Relaxed surfaces of Y2Co3Ru (R-3m)

Miller indices refer to the conventional cell with roughly a = 5.1 Å, c = 12.8 Å. A slab's termination, or an adsorbate's site, needn't be the most stable one. Unless it was free, the lattice is the bulk crystal's, which may come from another functional.

A (10-11) slab (9 Co, 3 Ru and 6 Y atoms, net moment 14.5 μB), relaxed in r2SCAN with the first 8 atoms held:
18
Lattice="5.2016 0 0 -2.6008 4.4233 0 0 0 27.4743" pbc="T T F"
Y 2.601 0.042 11.35
Co 2.601 2.976 11.887
Y 0 1.487 12.425
Ru 2.601 1.529 14.006
Co -1.3 3.741 14.006
Co 1.3 3.741 14.006
Y 0 1.571 15.587
Co 2.601 0.082 16.124
Y 2.601 0.143 8.094
Co 0 1.637 8.057
Ru 0 0 9.769
Co -1.33 2.296 9.778
Co 1.33 2.296 9.778
Y 2.601 3.02 16.706
Ru 0 3.157 18.239
Co 1.283 0.929 18.325
Co 3.919 0.929 18.325
Y 2.601 3.147 19.859

A (02-21) slab (30 Co, 10 Ru and 20 Y atoms, net moment 47.3 μB), relaxed in r2SCAN:
60
Lattice="8.8467 0 0 3.0584 9.9435 0 0 0 26.3829" pbc="T T F"
Ru 8.852 0.034 7.944
Y 7.035 8.785 8.146
Y 5.576 3.628 8.204
Co 6.583 0.696 8.786
Y 8.86 2.779 8.803
Co 7.845 5.721 8.85
Y 10.304 7.672 8.807
Co 2.076 0.754 8.992
Co 4.305 8.21 9.049
Co 2.892 3.229 9.149
Co 3.56 5.573 9.129
Ru 4.415 1.34 9.743
Ru 5.837 6.403 9.725
Y 8.659 0.056 10.772
Co 7.366 4.478 10.835
Y 10.183 5.026 10.785
Co 8.139 7.076 10.84
Co 6.599 2.08 10.877
Co 8.867 9.47 10.883
Co 2.122 2.111 11.13
Co 3.616 7.009 11.083
Y 4.48 4.07 11.236
Y 5.981 9.067 11.195
Ru 8.74 2.753 12.068
Ru 10.263 7.71 12.06
Y 4.423 1.361 12.835
Y 5.967 6.349 12.795
Co 1.447 0.915 13.191
Co 2.216 3.422 13.195
Co 6.639 3.401 13.195
Co 2.976 5.887 13.191
Co 3.736 8.353 13.188
Co 8.16 8.374 13.188
Y 7.318 0.47 13.548
Y 8.832 5.425 13.588
Ru 4.536 4.065 14.323
Ru 6.059 9.022 14.314
Y 10.319 7.705 15.147
Y 8.818 2.707 15.188
Co 2.336 4.766 15.3
Co 3.831 9.663 15.253
Co 5.932 2.305 15.499
Co 6.66 4.698 15.543
Co 7.433 7.296 15.548
Co 8.2 9.694 15.506
Y 3.081 1.775 15.611
Y 4.616 6.749 15.598
Ru 7.325 0.491 16.64
Ru 8.962 5.371 16.658
Co 3.061 8.546 17.234
Co 1.647 3.564 17.333
Co 2.393 6.201 17.254
Co 0.818 1.077 17.39
Co 6.954 6.054 17.533
Co 5.158 1.135 17.597
Y 4.495 4.103 17.576
Y 5.94 8.995 17.579
Y 7.765 2.99 18.237
Y 9.223 8.147 18.179
Ru 2.889 1.797 18.439

A (01-12) slab (18 Co, 6 Ru and 12 Y atoms, net moment 29.2 μB), relaxed in r2SCAN:
36
Lattice="5.2016 0 0 0 10.2626 0 0 0 26.2579" pbc="T T F"
Co 1.257 6.175 7.914
Co 3.945 6.175 7.914
Y 0 3.572 8.252
Y 0 8.875 8.31
Co 2.601 4.87 9.36
Ru 2.601 7.652 9.395
Ru 2.601 2.389 9.498
Co 2.601 10.147 9.492
Y 0 6.261 10.313
Y 0 1.172 10.41
Co 1.263 3.7 11.249
Co 3.939 3.7 11.249
Co 1.272 8.862 11.233
Co 3.93 8.862 11.233
Y 2.601 6.234 12.131
Y 2.601 1.17 12.236
Ru 0 4.99 13.129
Co 0 7.56 13.086
Ru 0 10.121 13.129
Co 0 2.419 13.172
Y 2.601 8.81 14.022
Y 2.601 3.745 14.126
Co 1.272 1.117 15.025
Co 3.93 1.117 15.025
Co 1.263 6.279 15.009
Co 3.939 6.279 15.009
Y 0 8.807 15.848
Y 0 3.718 15.945
Ru 2.601 7.59 16.76
Co 2.601 10.095 16.765
Ru 2.601 2.327 16.863
Co 2.601 5.109 16.898
Y 0 1.104 17.948
Y 0 6.407 18.006
Co 1.257 3.805 18.344
Co 3.945 3.805 18.344

A (0001) slab (18 Co, 6 Ru and 12 Y atoms, net moment 30.6 μB), relaxed in r2SCAN:
36
Lattice="5.2016 0 0 0 9.0095 0 0 0 27.782" pbc="T T F"
Y 2.601 1.441 7.936
Y 0 5.969 8
Ru 0 8.976 7.985
Co 0 1.7 9.6
Co 1.318 3.76 9.597
Co 3.884 3.76 9.597
Co 2.601 5.861 9.616
Co 1.422 8.114 9.646
Co 3.78 8.114 9.646
Y 2.601 1.482 11.179
Y 0 5.957 11.207
Ru 0 2.971 11.851
Ru 2.601 7.476 11.859
Y 2.601 4.485 12.304
Y 0 8.981 12.281
Co 2.601 0 13.891
Co 1.302 2.246 13.885
Co 3.899 2.246 13.885
Co 0 4.505 13.891
Co 1.302 6.763 13.897
Co 3.899 6.763 13.897
Y 0 0.029 15.501
Y 2.601 4.525 15.478
Ru 2.601 1.533 15.923
Ru 0 6.038 15.931
Y 0 3.053 16.575
Y 2.601 7.527 16.603
Co 1.422 0.896 18.136
Co 3.78 0.896 18.136
Co 2.601 3.149 18.166
Co 1.318 5.25 18.185
Co 3.884 5.25 18.185
Co 0 7.309 18.182
Ru 0 0.034 19.797
Y 0 3.04 19.782
Y 2.601 7.569 19.846

A (01-15) slab (30 Co, 10 Ru and 20 Y atoms, net moment 50.4 μB), relaxed in r2SCAN:
60
Lattice="8.9691 0 0 -3.0167 9.9563 0 0 0 26.2176" pbc="T T F"
Co 1.712 3.257 7.998
Y 6.731 2.111 8.106
Y 5.103 6.897 8.166
Y 3.492 1.012 8.743
Y 1.876 6.057 8.741
Ru 4.24 3.993 8.811
Co 0.487 1.5 8.893
Co -0.296 4.011 8.876
Co -1.854 8.882 8.95
Ru 2.93 9.034 8.866
Co -1.159 6.467 8.964
Co 6.496 4.674 9.704
Co 5.069 9.722 9.709
Y 2.083 3.346 10.67
Y 0.577 8.33 10.664
Co 5.751 0.482 10.803
Co 5.039 2.802 10.802
Co 4.22 5.43 10.799
Co 3.521 7.758 10.803
Ru 1.376 0.398 10.975
Ru -0.169 5.415 10.985
Y 7.997 2.44 11.144
Y 6.471 7.405 11.169
Co 3.581 1.079 11.957
Co 2.058 6.055 11.97
Y 6.487 4.688 12.779
Y 4.982 9.676 12.776
Co 1.314 1.745 13.114
Ru 5.794 1.764 13.106
Co 0.552 4.243 13.109
Co -0.211 6.742 13.104
Ru 4.278 6.723 13.111
Co -0.957 9.222 13.109
Y 3.585 3.799 13.439
Y 2.073 8.767 13.442
Co 8.014 2.432 14.248
Co 6.491 7.408 14.261
Y 3.601 1.082 15.049
Y 2.075 6.047 15.074
Ru 1.272 3.072 15.233
Ru -0.272 8.089 15.243
Co 6.551 0.729 15.415
Co 5.852 3.057 15.419
Co 5.033 5.685 15.416
Co 4.322 8.005 15.414
Y -0.98 5.141 15.548
Y 0.526 0.157 15.554
Co 3.576 3.813 16.514
Co 1.986 8.721 16.508
Co 2.262 2.02 17.254
Co 1.399 4.476 17.342
Co 0.616 6.987 17.325
Co -0.06 9.561 17.268
Ru 5.832 4.494 17.407
Ru 4.125 9.409 17.352
Y 8.196 2.43 17.477
Y 6.58 7.475 17.474
Y 4.97 1.59 18.052
Y 3.341 6.376 18.112
Co -0.609 5.23 18.22

A (20-25) slab (42 Co, 14 Ru and 28 Y atoms, net moment 68.7 μB), relaxed in r2SCAN:
84
Lattice="5.2016 0 0 0 22.4154 0 0 0 27.0061" pbc="T T F"
Y 2.601 6.727 7.825
Y 0 17.927 7.781
Ru 0 22.315 7.928
Co 1.319 20.393 8.623
Co 3.882 20.393 8.623
Co 2.601 3.944 8.747
Co 0 15.115 8.684
Y 2.601 0.691 8.814
Co 1.357 9.286 8.87
Co 3.844 9.286 8.87
Y 0 11.889 8.894
Y 0 2.735 9.165
Y 2.601 14.027 9.192
Ru 0 7.284 9.338
Ru 2.601 18.407 9.34
Co 1.28 5.23 10.099
Co 3.921 5.23 10.099
Co 1.296 16.4 10.081
Co 3.906 16.4 10.081
Co 2.601 10.939 10.153
Co 0 22.138 10.246
Y 0 19.045 10.785
Ru 2.601 2.986 10.945
Y 2.601 7.796 10.861
Ru 0 14.188 10.919
Y 2.601 20.85 11.226
Y 0 9.65 11.29
Co 1.299 1.031 11.793
Co 3.903 1.031 11.793
Co 0 6.581 11.824
Co 1.311 12.231 11.774
Co 3.891 12.231 11.774
Co 2.601 17.797 11.789
Y 0 3.602 12.342
Y 2.601 14.805 12.353
Ru 2.601 10.181 12.796
Y 0 16.566 12.804
Ru 0 21.384 12.753
Y 2.601 5.345 12.863
Co 2.601 2.479 13.503
Co 1.301 8.079 13.522
Co 3.9 8.079 13.522
Co 0 13.687 13.503
Co 1.301 19.294 13.484
Co 3.9 19.294 13.484
Y 2.601 22.028 14.143
Y 0 10.807 14.202
Ru 2.601 17.192 14.21
Ru 0 5.989 14.253
Y 0 1.356 14.664
Y 2.601 12.568 14.654
Co 1.299 3.927 15.213
Co 3.903 3.927 15.213
Co 2.601 9.577 15.217
Co 1.311 15.143 15.232
Co 3.891 15.143 15.232
Co 0 20.792 15.182
Y 0 17.724 15.716
Y 2.601 6.524 15.781
Ru 2.601 1.972 16.061
Ru 0 13.185 16.087
Y 2.601 19.577 16.145
Y 0 8.329 16.221
Co 0 5.235 16.76
Co 1.296 10.974 16.925
Co 3.906 10.974 16.925
Co 2.601 16.435 16.853
Co 1.28 22.144 16.907
Co 3.921 22.144 16.907
Ru 2.601 8.966 17.666
Ru 0 20.089 17.668
Y 0 2.223 17.841
Y 2.601 13.346 17.814
Y 0 15.484 18.112
Co 1.357 18.088 18.136
Co 3.844 18.088 18.136
Y 2.601 4.267 18.193
Co 2.601 1.014 18.259
Co 0 12.258 18.322
Co 1.319 6.98 18.383
Co 3.882 6.98 18.383
Ru 0 5.058 19.078
Y 0 9.446 19.225
Y 2.601 20.647 19.182

A (11-23) slab (30 Co, 10 Ru and 20 Y atoms, net moment 49.4 μB), relaxed in r2SCAN:
60
Lattice="9.0095 0 0 -3.0032 9.8133 0 0 0 26.327" pbc="T T F"
Co 6.116 3.467 7.975
Y 1.923 2.194 8.12
Y 0.382 6.858 8.213
Y 7.655 1.088 8.726
Y 6.05 6.174 8.695
Co -0.658 4.031 8.783
Ru 4.682 1.676 8.903
Co 3.863 4.125 8.879
Ru 3.101 6.545 8.939
Co -1.875 9.078 8.897
Co 2.362 8.97 9.041
Co 1.573 4.615 9.738
Co 0.158 9.616 9.731
Y 6.166 3.378 10.685
Y 4.652 8.244 10.725
Ru 0.102 2.827 10.837
Co -0.655 5.33 10.844
Ru -1.398 7.678 10.823
Co 0.816 0.466 10.863
Co 5.415 0.445 11.027
Co 3.876 5.38 11.021
Y 3.083 2.446 11.152
Y 1.568 7.306 11.2
Co 7.619 1.068 12.025
Co 6.099 5.99 12.031
Y -0.036 9.495 12.819
Y 1.469 4.558 12.865
Co 0.753 1.673 13.162
Co 5.264 1.689 13.152
Ru 4.505 4.136 13.163
Co -0.753 6.598 13.165
Co 3.745 6.583 13.175
Ru 3.003 9.042 13.163
Y 7.54 3.714 13.462
Y 6.043 8.59 13.508
Co 2.911 2.281 14.296
Co 1.39 7.203 14.302
Y 7.441 0.966 15.127
Y 5.927 5.826 15.175
Co 5.133 2.892 15.306
Co 3.594 7.826 15.3
Ru 1.398 0.593 15.504
Co 0.655 2.941 15.483
Ru -0.102 5.445 15.49
Co -0.816 7.805 15.464
Y 4.357 0.028 15.602
Y 2.843 4.893 15.642
Co 7.436 3.656 16.589
Co 5.848 8.469 16.596
Co 3.644 9.115 17.286
Ru 5.909 1.726 17.388
Co 5.147 4.146 17.447
Ru 4.327 6.596 17.424
Co -1.128 9.007 17.43
Co 0.658 4.24 17.544
Y 2.959 2.097 17.632
Y 1.354 7.184 17.601
Y -0.382 1.414 18.114
Y 7.087 6.078 18.207
Co 2.894 4.804 18.352

A (10-17) slab (42 Co, 14 Ru and 28 Y atoms, net moment 70.2 μB), relaxed in r2SCAN:
84
Lattice="5.2016 0 0 0 22.6092 0 0 0 26.9058" pbc="T T F"
Co 2.601 3.191 7.752
Y 2.601 7.254 7.804
Y 0 18.628 7.874
Ru 2.601 10.082 8.636
Co 1.254 4.811 8.672
Co 3.948 4.811 8.672
Y 2.601 13.235 8.728
Ru 0 21.411 8.672
Y 0 1.947 8.79
Co 1.317 16.041 8.803
Co 3.885 16.041 8.803
Y 0 11.032 9.004
Y 2.601 22.384 9.025
Co 0 6.725 9.364
Co 2.601 18.004 9.393
Ru 0 14.159 9.922
Ru 2.601 2.895 10.09
Co 1.289 8.641 10.097
Co 3.912 8.641 10.097
Co 1.309 19.926 10.124
Co 3.893 19.926 10.124
Y 2.601 6.019 10.835
Co 2.601 10.876 10.875
Y 0 17.274 10.893
Co 0 22.149 10.92
Y 0 4.142 11.2
Y 2.601 15.367 11.202
Co 1.29 12.771 11.617
Co 3.911 12.771 11.617
Co 1.292 1.453 11.663
Co 3.909 1.453 11.663
Ru 0 7.205 11.913
Ru 2.601 18.478 11.918
Y 0 10.247 12.277
Y 2.601 21.515 12.299
Co 2.601 3.464 12.604
Co 0 14.631 12.653
Y 2.601 8.516 12.8
Y 0 19.778 12.847
Co 1.309 5.677 13.438
Co 3.892 5.677 13.438
Ru 0 0 13.453
Ru 2.601 11.305 13.453
Co 1.309 16.932 13.468
Co 3.892 16.932 13.468
Y 0 2.831 14.059
Y 2.601 14.093 14.106
Co 0 7.978 14.252
Co 2.601 19.145 14.302
Y 2.601 1.095 14.607
Y 0 12.363 14.629
Ru 2.601 4.132 14.988
Ru 0 15.404 14.993
Co 1.292 21.157 15.243
Co 3.909 21.157 15.243
Co 1.29 9.839 15.289
Co 3.911 9.839 15.289
Y 2.601 7.242 15.703
Y 0 18.467 15.706
Co 0 0.46 15.985
Y 0 5.335 16.013
Co 2.601 11.733 16.031
Y 2.601 16.59 16.071
Co 1.309 2.683 16.782
Co 3.893 2.683 16.782
Co 1.289 13.968 16.809
Co 3.912 13.968 16.809
Ru 2.601 19.714 16.816
Ru 0 8.45 16.984
Co 2.601 4.606 17.513
Co 0 15.885 17.542
Y 2.601 0.226 17.881
Y 0 11.577 17.901
Co 1.317 6.569 18.103
Co 3.885 6.569 18.103
Y 0 20.662 18.116
Ru 0 1.198 18.234
Y 2.601 9.374 18.177
Co 1.254 17.798 18.234
Co 3.948 17.798 18.234
Ru 2.601 12.527 18.269
Y 0 3.982 19.031
Y 2.601 15.355 19.102
Co 2.601 19.418 19.154
